Relaxed surfaces of NiTeO4 (P21/c)

Miller indices refer to the conventional cell with roughly a = 5.5 Å, b = 4.7 Å, c = 5.6 Å, beta = 113.3°. A slab's termination, or an adsorbate's site, needn't be the most stable one. Unless it was free, the lattice is the bulk crystal's, which may come from another functional.

A (11-1) slab (12 Ni, 48 O and 12 Te atoms), relaxed in r2SCAN:
72
Lattice="7.2586 0 0 2.0846 11.0146 0 0 0 23.4436" pbc="T T F"
O 2.493 2.721 7.128
O 7.165 8.228 7.128
O 3.569 0.042 7.245
O 8.24 5.549 7.245
O 1.111 0.516 8.257
Te 2.961 1.405 8.333
O 7.097 3.159 8.254
O 5.782 6.024 8.257
Te 7.633 6.912 8.333
O 4.51 8.667 8.254
Ni 1.683 4.071 8.362
O 3.502 5.035 8.358
Ni 6.355 9.579 8.362
O 8.174 10.543 8.358
Te 6.618 1.344 8.507
O 4.844 2.162 8.536
Ni 5.299 4.109 8.536
Te 4.031 6.851 8.507
O 2.257 7.669 8.536
Ni 2.712 9.616 8.536
O 2.323 2.599 9.681
O 6.995 8.106 9.681
O 8.174 5.485 9.763
O 5.587 10.993 9.763
O 6.769 1.363 10.416
O 4.182 6.871 10.416
O 5.299 4.176 10.506
O 2.712 9.683 10.506
O 2.897 4.695 11.566
O 7.569 10.202 11.566
O 4.151 1.771 11.722
Ni 2.347 2.711 11.722
Ni 5.976 2.711 11.722
O 7.802 3.65 11.721
Te 1.054 5.464 11.722
Te 4.683 5.464 11.722
O 1.564 7.278 11.722
Ni 3.389 8.218 11.722
Ni 7.019 8.218 11.722
O 5.215 9.158 11.722
Te 2.096 10.972 11.722
Te 5.725 10.972 11.722
O 1.797 0.727 11.878
O 6.469 6.234 11.878
O 6.654 1.245 12.937
O 4.067 6.753 12.937
O 5.184 4.058 13.028
O 2.597 9.565 13.028
O 1.192 5.443 13.68
O 5.864 10.951 13.68
O 2.371 2.823 13.762
O 7.043 8.33 13.762
Ni 6.654 1.313 14.907
O 7.109 3.26 14.908
Te 5.335 4.077 14.936
Ni 4.067 6.82 14.907
O 4.522 8.767 14.908
Te 2.748 9.585 14.936
O 1.192 0.386 15.085
Ni 3.011 1.35 15.081
Te 1.733 4.016 15.11
O 5.863 5.893 15.085
Ni 7.683 6.857 15.081
Te 6.405 9.524 15.11
O 4.856 2.262 15.189
O 3.584 4.905 15.187
O 2.269 7.769 15.19
O 8.255 10.412 15.187
O 1.125 5.38 16.199
O 5.797 10.887 16.199
O 2.201 2.7 16.316
O 6.873 8.208 16.316

A (11-1) slab with H2O added as an adsorbate (2 H, 12 Ni, 49 O and 12 Te atoms, net moment 2 μB), relaxed in r2SCAN with the first 44 atoms held:
75
Lattice="7.2586 0 0 2.0846 11.0146 0 0 0 23.4436" pbc="T T F"
O 2.493 2.721 5.878
O 7.165 8.228 5.878
O 3.569 0.042 5.995
O 8.24 5.549 5.995
O 1.111 0.516 7.007
O 7.097 3.159 7.004
O 5.782 6.024 7.007
O 4.51 8.667 7.004
Te 2.961 1.405 7.083
Ni 1.683 4.071 7.112
O 3.502 5.035 7.108
Te 7.633 6.912 7.083
Ni 6.355 9.579 7.112
O 8.174 10.543 7.108
Te 6.618 1.344 7.257
O 4.844 2.162 7.286
Ni 5.299 4.109 7.286
Te 4.031 6.851 7.257
O 2.257 7.669 7.286
Ni 2.712 9.616 7.286
O 2.323 2.599 8.431
O 6.995 8.106 8.431
O 8.174 5.485 8.513
O 5.587 10.993 8.513
O 6.769 1.363 9.166
O 4.182 6.871 9.166
O 5.299 4.176 9.256
O 2.712 9.683 9.256
O 2.897 4.695 10.316
O 7.569 10.202 10.316
O 4.151 1.771 10.472
Ni 2.347 2.711 10.472
Ni 5.976 2.711 10.472
O 7.802 3.65 10.471
Te 1.054 5.464 10.472
Te 4.683 5.464 10.472
O 1.564 7.278 10.472
Ni 3.389 8.218 10.472
Ni 7.019 8.218 10.472
O 5.215 9.158 10.472
Te 2.096 10.972 10.472
Te 5.725 10.972 10.472
O 1.797 0.727 10.628
O 6.469 6.234 10.628
O 6.634 1.258 11.67
O 4.061 6.742 11.672
O 5.146 4.059 11.774
O 2.616 9.588 11.801
O 5.896 10.935 12.43
O 2.358 2.888 12.536
O 1.162 5.5 12.451
O 7.108 8.243 12.502
O 1.203 0.49 13.629
O 7.079 3.335 13.581
Ni 4.064 6.832 13.625
O 4.641 8.718 13.554
Ni 6.643 1.342 13.711
Te 5.286 4.081 13.679
Ni 7.742 6.888 13.692
Ni 2.966 1.344 13.835
O 5.82 5.88 13.832
O 2.313 7.714 13.776
Te 6.435 9.525 13.81
Te 2.812 9.618 13.792
O 8.213 10.416 13.85
O 4.798 2.288 13.928
Te 1.686 4.064 13.854
O 3.527 4.912 13.975
O 1.059 5.51 14.887
O 7.038 8.104 14.939
O 5.751 10.799 14.964
O 2.07 2.764 15.119
O 6.926 1.713 15.735
H 0.61 2.022 15.752
H 6.821 0.993 16.364

A (11-1) slab with NH3 added as an adsorbate (3 H, 1 N, 12 Ni, 48 O and 12 Te atoms), relaxed in r2SCAN with the first 44 atoms held:
76
Lattice="7.2586 0 0 2.0846 11.0146 0 0 0 23.4436" pbc="T T F"
O 2.493 2.721 5.878
O 7.165 8.228 5.878
O 3.569 0.042 5.995
O 8.24 5.549 5.995
O 1.111 0.516 7.007
O 7.097 3.159 7.004
O 5.782 6.024 7.007
O 4.51 8.667 7.004
Te 2.961 1.405 7.083
Ni 1.683 4.071 7.112
O 3.502 5.035 7.108
Te 7.633 6.912 7.083
Ni 6.355 9.579 7.112
O 8.174 10.543 7.108
Te 6.618 1.344 7.257
O 4.844 2.162 7.286
Ni 5.299 4.109 7.286
Te 4.031 6.851 7.257
O 2.257 7.669 7.286
Ni 2.712 9.616 7.286
O 2.323 2.599 8.431
O 6.995 8.106 8.431
O 8.174 5.485 8.513
O 5.587 10.993 8.513
O 6.769 1.363 9.166
O 4.182 6.871 9.166
O 5.299 4.176 9.256
O 2.712 9.683 9.256
O 2.897 4.695 10.316
O 7.569 10.202 10.316
O 4.151 1.771 10.472
Ni 2.347 2.711 10.472
Ni 5.976 2.711 10.472
O 7.802 3.65 10.471
Te 1.054 5.464 10.472
Te 4.683 5.464 10.472
O 1.564 7.278 10.472
Ni 3.389 8.218 10.472
Ni 7.019 8.218 10.472
O 5.215 9.158 10.472
Te 2.096 10.972 10.472
Te 5.725 10.972 10.472
O 1.797 0.727 10.628
O 6.469 6.234 10.628
O 6.641 1.278 11.647
O 4.048 6.76 11.648
O 5.149 4.065 11.787
O 2.613 9.616 11.818
O 5.862 10.952 12.431
O 2.36 2.884 12.536
O 1.17 5.5 12.46
O 7.076 8.272 12.517
Ni 6.629 1.341 13.586
O 7.094 3.323 13.641
Ni 4.067 6.851 13.571
O 4.595 8.759 13.571
Te 5.313 4.113 13.735
O 5.826 5.921 13.717
Ni 7.702 6.915 13.703
O 2.315 7.716 13.749
O 1.154 0.522 13.754
Te 2.762 9.62 13.82
Te 6.392 9.563 13.817
O 8.164 10.461 13.827
Ni 2.947 1.389 13.851
Te 1.702 4.075 13.851
O 4.842 2.308 13.958
O 3.548 4.943 13.992
O 8.268 5.503 14.907
O 6.998 8.145 14.951
O 5.723 10.828 14.981
O 2.137 2.828 15.133
N 5.745 4.289 15.909
H 6.653 4.78 15.908
H 5.819 3.38 16.357
H 5.036 4.846 16.377

A (11-1) slab (12 Ni, 48 O and 12 Te atoms), relaxed in r2SCAN with the first 44 atoms held:
72
Lattice="7.2586 0 0 2.0846 11.0146 0 0 0 23.4436" pbc="T T F"
O 2.493 2.721 5.878
O 7.165 8.228 5.878
O 3.569 0.042 5.995
O 8.24 5.549 5.995
O 1.111 0.516 7.007
O 7.097 3.159 7.004
O 5.782 6.024 7.007
O 4.51 8.667 7.004
Te 2.961 1.405 7.083
Ni 1.683 4.071 7.112
O 3.502 5.035 7.108
Te 7.633 6.912 7.083
Ni 6.355 9.579 7.112
O 8.174 10.543 7.108
Te 6.618 1.344 7.257
O 4.844 2.162 7.286
Ni 5.299 4.109 7.286
Te 4.031 6.851 7.257
O 2.257 7.669 7.286
Ni 2.712 9.616 7.286
O 2.323 2.599 8.431
O 6.995 8.106 8.431
O 8.174 5.485 8.513
O 5.587 10.993 8.513
O 6.769 1.363 9.166
O 4.182 6.871 9.166
O 5.299 4.176 9.256
O 2.712 9.683 9.256
O 2.897 4.695 10.316
O 7.569 10.202 10.316
O 4.151 1.771 10.472
Ni 2.347 2.711 10.472
Ni 5.976 2.711 10.472
O 7.802 3.65 10.471
Te 1.054 5.464 10.472
Te 4.683 5.464 10.472
O 1.564 7.278 10.472
Ni 3.389 8.218 10.472
Ni 7.019 8.218 10.472
O 5.215 9.158 10.472
Te 2.096 10.972 10.472
Te 5.725 10.972 10.472
O 1.797 0.727 10.628
O 6.469 6.234 10.628
O 6.642 1.279 11.654
O 4.067 6.748 11.669
O 5.171 4.057 11.781
O 2.621 9.614 11.812
O 1.131 5.482 12.449
O 5.859 10.943 12.427
O 2.337 2.877 12.537
O 7.06 8.252 12.511
Ni 6.629 1.328 13.612
Ni 4.081 6.83 13.613
O 4.6 8.739 13.59
O 1.159 0.508 13.749
O 7.078 3.301 13.698
Te 5.29 4.084 13.69
Ni 7.724 6.906 13.697
O 2.321 7.705 13.706
O 5.836 5.883 13.843
Te 6.399 9.549 13.818
Te 2.766 9.607 13.819
O 8.171 10.449 13.804
Ni 2.942 1.384 13.859
Te 1.694 4.067 13.876
O 3.54 4.932 13.933
O 4.816 2.276 13.952
O 1.074 5.535 14.884
O 7.036 8.143 14.943
O 5.728 10.825 14.966
O 2.16 2.799 15.119

A (11-1) slab with NH3 added as an adsorbate (3 H, 1 N, 12 Ni, 48 O and 12 Te atoms, net moment 2 μB), relaxed in r2SCAN with the first 44 atoms held:
76
Lattice="7.2586 0 0 2.0846 11.0146 0 0 0 23.4436" pbc="T T F"
O 2.493 2.721 5.878
O 7.165 8.228 5.878
O 3.569 0.042 5.995
O 8.24 5.549 5.995
O 1.111 0.516 7.007
O 7.097 3.159 7.004
O 5.782 6.024 7.007
O 4.51 8.667 7.004
Te 2.961 1.405 7.083
Ni 1.683 4.071 7.112
O 3.502 5.035 7.108
Te 7.633 6.912 7.083
Ni 6.355 9.579 7.112
O 8.174 10.543 7.108
Te 6.618 1.344 7.257
O 4.844 2.162 7.286
Ni 5.299 4.109 7.286
Te 4.031 6.851 7.257
O 2.257 7.669 7.286
Ni 2.712 9.616 7.286
O 2.323 2.599 8.431
O 6.995 8.106 8.431
O 8.174 5.485 8.513
O 5.587 10.993 8.513
O 6.769 1.363 9.166
O 4.182 6.871 9.166
O 5.299 4.176 9.256
O 2.712 9.683 9.256
O 2.897 4.695 10.316
O 7.569 10.202 10.316
O 4.151 1.771 10.472
Ni 2.347 2.711 10.472
Ni 5.976 2.711 10.472
O 7.802 3.65 10.471
Te 1.054 5.464 10.472
Te 4.683 5.464 10.472
O 1.564 7.278 10.472
Ni 3.389 8.218 10.472
Ni 7.019 8.218 10.472
O 5.215 9.158 10.472
Te 2.096 10.972 10.472
Te 5.725 10.972 10.472
O 1.797 0.727 10.628
O 6.469 6.234 10.628
O 4.049 6.786 11.639
O 6.642 1.252 11.656
O 5.178 4.094 11.815
O 2.587 9.585 11.789
O 1.127 5.515 12.442
O 2.355 2.859 12.506
O 7.086 8.282 12.523
O 5.918 10.924 12.46
Ni 6.658 1.347 13.586
O 7.141 3.282 13.605
Ni 4.054 6.847 13.57
O 4.568 8.797 13.618
O 5.817 6.004 13.703
Ni 7.63 6.866 13.701
Te 2.789 9.624 13.733
O 1.195 0.423 13.758
Ni 3.04 1.418 13.83
O 4.875 2.186 13.792
Te 1.7 4.067 13.826
Te 5.305 4.102 13.824
O 3.46 4.997 13.834
Te 6.426 9.54 13.835
O 2.305 7.822 13.912
O 8.262 10.409 13.976
O 8.235 5.503 14.866
O 6.954 8.125 14.977
O 5.769 10.789 15.033
O 2.229 2.815 15.084
N 3.231 9.747 15.901
H 4.199 10.128 15.887
H 3.186 8.839 16.354
H 2.604 10.397 16.365

A (11-1) slab (12 Ni, 48 O and 12 Te atoms, net moment 2 μB), relaxed in r2SCAN with the first 44 atoms held:
72
Lattice="7.2586 0 0 2.0846 11.0146 0 0 0 23.4436" pbc="T T F"
O 2.493 2.721 5.878
O 7.165 8.228 5.878
O 3.569 0.042 5.995
O 8.24 5.549 5.995
O 1.111 0.516 7.007
O 7.097 3.159 7.004
O 5.782 6.024 7.007
O 4.51 8.667 7.004
Te 2.961 1.405 7.083
Ni 1.683 4.071 7.112
O 3.502 5.035 7.108
Te 7.633 6.912 7.083
Ni 6.355 9.579 7.112
O 8.174 10.543 7.108
Te 6.618 1.344 7.257
O 4.844 2.162 7.286
Ni 5.299 4.109 7.286
Te 4.031 6.851 7.257
O 2.257 7.669 7.286
Ni 2.712 9.616 7.286
O 2.323 2.599 8.431
O 6.995 8.106 8.431
O 8.174 5.485 8.513
O 5.587 10.993 8.513
O 6.769 1.363 9.166
O 4.182 6.871 9.166
O 5.299 4.176 9.256
O 2.712 9.683 9.256
O 2.897 4.695 10.316
O 7.569 10.202 10.316
O 4.151 1.771 10.472
Ni 2.347 2.711 10.472
Ni 5.976 2.711 10.472
O 7.802 3.65 10.471
Te 1.054 5.464 10.472
Te 4.683 5.464 10.472
O 1.564 7.278 10.472
Ni 3.389 8.218 10.472
Ni 7.019 8.218 10.472
O 5.215 9.158 10.472
Te 2.096 10.972 10.472
Te 5.725 10.972 10.472
O 1.797 0.727 10.628
O 6.469 6.234 10.628
O 4.049 6.786 11.647
O 6.659 1.242 11.675
O 5.182 4.091 11.81
O 2.613 9.577 11.783
O 1.122 5.509 12.44
O 5.885 10.909 12.443
O 2.344 2.837 12.51
O 7.079 8.278 12.522
Ni 6.665 1.331 13.623
O 7.139 3.265 13.617
Ni 4.051 6.84 13.595
O 5.817 5.993 13.695
Ni 7.623 6.856 13.696
O 4.564 8.777 13.651
Te 2.781 9.606 13.689
O 4.873 2.179 13.765
Te 1.702 4.055 13.833
Te 5.303 4.09 13.821
O 3.463 4.987 13.817
O 1.212 0.406 13.861
Ni 3.045 1.392 13.855
O 2.293 7.802 13.921
Te 6.425 9.537 13.85
O 8.265 10.404 13.914
O 8.234 5.494 14.859
O 6.965 8.105 14.964
O 5.826 10.835 14.996
O 2.246 2.812 15.086

A (11-1) slab (12 Ni, 48 O and 12 Te atoms, net moment 2 μB), relaxed in HSE06+D4 with the first 44 atoms held:
72
Lattice="7.2586 0 0 2.0846 11.0146 0 0 0 23.4436" pbc="T T F"
O 2.493 2.721 5.878
O 7.165 8.228 5.878
O 3.569 0.042 5.995
O 8.24 5.549 5.995
O 1.111 0.516 7.007
O 7.097 3.159 7.004
O 5.782 6.024 7.007
O 4.51 8.667 7.004
Te 2.961 1.405 7.083
Ni 1.683 4.071 7.112
O 3.502 5.035 7.108
Te 7.633 6.912 7.083
Ni 6.355 9.579 7.112
O 8.174 10.543 7.108
Te 6.618 1.344 7.257
O 4.844 2.162 7.286
Ni 5.299 4.109 7.286
Te 4.031 6.851 7.257
O 2.257 7.669 7.286
Ni 2.712 9.616 7.286
O 2.323 2.599 8.431
O 6.995 8.106 8.431
O 8.174 5.485 8.513
O 5.587 10.993 8.513
O 6.769 1.363 9.166
O 4.182 6.871 9.166
O 5.299 4.176 9.256
O 2.712 9.683 9.256
O 2.897 4.695 10.316
O 7.569 10.202 10.316
O 4.151 1.771 10.472
Ni 2.347 2.711 10.472
Ni 5.976 2.711 10.472
O 7.802 3.65 10.471
Te 1.054 5.464 10.472
Te 4.683 5.464 10.472
O 1.564 7.278 10.472
Ni 3.389 8.218 10.472
Ni 7.019 8.218 10.472
O 5.215 9.158 10.472
Te 2.096 10.972 10.472
Te 5.725 10.972 10.472
O 1.797 0.727 10.628
O 6.469 6.234 10.628
O 6.643 1.259 11.639
O 4.077 6.721 11.664
O 5.154 4.067 11.763
O 2.609 9.627 11.797
O 1.136 5.492 12.428
O 5.894 10.925 12.406
O 2.32 2.905 12.537
O 7.065 8.249 12.504
O 4.607 8.769 13.547
Ni 6.606 1.34 13.599
Te 5.273 4.09 13.641
Ni 4.053 6.851 13.632
O 1.13 0.49 13.691
O 7.047 3.348 13.657
Ni 7.735 6.908 13.664
O 2.301 7.765 13.735
Te 6.408 9.531 13.786
Te 2.774 9.635 13.767
O 8.187 10.41 13.8
Ni 2.929 1.368 13.874
Te 1.68 4.065 13.858
O 3.542 4.886 13.926
O 5.809 5.831 13.895
O 4.827 2.34 14.013
O 1.093 5.546 14.837
O 7.015 8.111 14.897
O 5.762 10.793 14.94
O 2.082 2.809 15.11

A (11-1) slab with H2O added as an adsorbate (2 H, 12 Ni, 49 O and 12 Te atoms, net moment 2 μB), relaxed in HSE06+D4 with the first 44 atoms held:
75
Lattice="7.2586 0 0 2.0846 11.0146 0 0 0 23.4436" pbc="T T F"
O 2.493 2.721 5.878
O 7.165 8.228 5.878
O 3.569 0.042 5.995
O 8.24 5.549 5.995
O 1.111 0.516 7.007
O 7.097 3.159 7.004
O 5.782 6.024 7.007
O 4.51 8.667 7.004
Te 2.961 1.405 7.083
Ni 1.683 4.071 7.112
O 3.502 5.035 7.108
Te 7.633 6.912 7.083
Ni 6.355 9.579 7.112
O 8.174 10.543 7.108
Te 6.618 1.344 7.257
O 4.844 2.162 7.286
Ni 5.299 4.109 7.286
Te 4.031 6.851 7.257
O 2.257 7.669 7.286
Ni 2.712 9.616 7.286
O 2.323 2.599 8.431
O 6.995 8.106 8.431
O 8.174 5.485 8.513
O 5.587 10.993 8.513
O 6.769 1.363 9.166
O 4.182 6.871 9.166
O 5.299 4.176 9.256
O 2.712 9.683 9.256
O 2.897 4.695 10.316
O 7.569 10.202 10.316
O 4.151 1.771 10.472
Ni 2.347 2.711 10.472
Ni 5.976 2.711 10.472
O 7.802 3.65 10.471
Te 1.054 5.464 10.472
Te 4.683 5.464 10.472
O 1.564 7.278 10.472
Ni 3.389 8.218 10.472
Ni 7.019 8.218 10.472
O 5.215 9.158 10.472
Te 2.096 10.972 10.472
Te 5.725 10.972 10.472
O 1.797 0.727 10.628
O 6.469 6.234 10.628
O 6.642 1.242 11.657
O 4.077 6.72 11.666
O 5.141 4.07 11.758
O 2.606 9.603 11.785
O 1.152 5.503 12.43
O 5.909 10.922 12.409
O 2.328 2.907 12.538
O 7.076 8.242 12.507
O 4.625 8.759 13.547
O 1.191 0.456 13.62
O 7.054 3.377 13.583
Te 5.271 4.082 13.634
Ni 4.056 6.843 13.637
Ni 6.64 1.341 13.716
Ni 7.741 6.908 13.672
O 2.311 7.758 13.747
Te 2.794 9.627 13.741
Ni 2.957 1.352 13.838
Te 1.671 4.077 13.834
Te 6.425 9.528 13.786
O 8.207 10.385 13.818
O 3.53 4.869 13.947
O 5.802 5.822 13.905
O 4.805 2.344 13.977
O 1.09 5.536 14.845
O 7.016 8.104 14.904
O 5.784 10.791 14.946
O 2.025 2.795 15.105
O 6.95 1.707 15.731
H 0.617 2.062 15.736
H 6.876 1.001 16.374

A (11-1) slab with NH3 added as an adsorbate (3 H, 1 N, 12 Ni, 48 O and 12 Te atoms, net moment 2 μB), relaxed in HSE06+D4 with the first 44 atoms held:
76
Lattice="7.2586 0 0 2.0846 11.0146 0 0 0 23.4436" pbc="T T F"
O 2.493 2.721 5.878
O 7.165 8.228 5.878
O 3.569 0.042 5.995
O 8.24 5.549 5.995
O 1.111 0.516 7.007
O 7.097 3.159 7.004
O 5.782 6.024 7.007
O 4.51 8.667 7.004
Te 2.961 1.405 7.083
Ni 1.683 4.071 7.112
O 3.502 5.035 7.108
Te 7.633 6.912 7.083
Ni 6.355 9.579 7.112
O 8.174 10.543 7.108
Te 6.618 1.344 7.257
O 4.844 2.162 7.286
Ni 5.299 4.109 7.286
Te 4.031 6.851 7.257
O 2.257 7.669 7.286
Ni 2.712 9.616 7.286
O 2.323 2.599 8.431
O 6.995 8.106 8.431
O 8.174 5.485 8.513
O 5.587 10.993 8.513
O 6.769 1.363 9.166
O 4.182 6.871 9.166
O 5.299 4.176 9.256
O 2.712 9.683 9.256
O 2.897 4.695 10.316
O 7.569 10.202 10.316
O 4.151 1.771 10.472
Ni 2.347 2.711 10.472
Ni 5.976 2.711 10.472
O 7.802 3.65 10.471
Te 1.054 5.464 10.472
Te 4.683 5.464 10.472
O 1.564 7.278 10.472
Ni 3.389 8.218 10.472
Ni 7.019 8.218 10.472
O 5.215 9.158 10.472
Te 2.096 10.972 10.472
Te 5.725 10.972 10.472
O 1.797 0.727 10.628
O 6.469 6.234 10.628
O 6.649 1.236 11.638
O 4.057 6.767 11.622
O 5.16 4.106 11.802
O 2.576 9.608 11.784
O 1.137 5.522 12.425
O 5.933 10.914 12.435
O 2.33 2.887 12.507
O 7.065 8.284 12.521
Ni 6.647 1.369 13.574
O 7.125 3.331 13.578
Ni 4.037 6.853 13.565
O 4.551 8.846 13.578
O 1.172 0.422 13.737
O 5.813 5.968 13.682
Ni 7.627 6.876 13.675
Te 2.775 9.647 13.706
Ni 3.012 1.43 13.818
O 4.872 2.229 13.788
Te 1.688 4.081 13.81
Te 5.298 4.109 13.771
O 3.46 4.963 13.832
Te 6.415 9.542 13.805
O 2.292 7.869 13.899
O 8.249 10.39 13.945
O 8.252 5.533 14.824
O 6.921 8.124 14.936
O 5.768 10.779 15.001
O 2.158 2.841 15.078
N 3.231 9.769 15.84
H 4.203 10.142 15.822
H 3.184 8.863 16.294
H 2.613 10.42 16.311
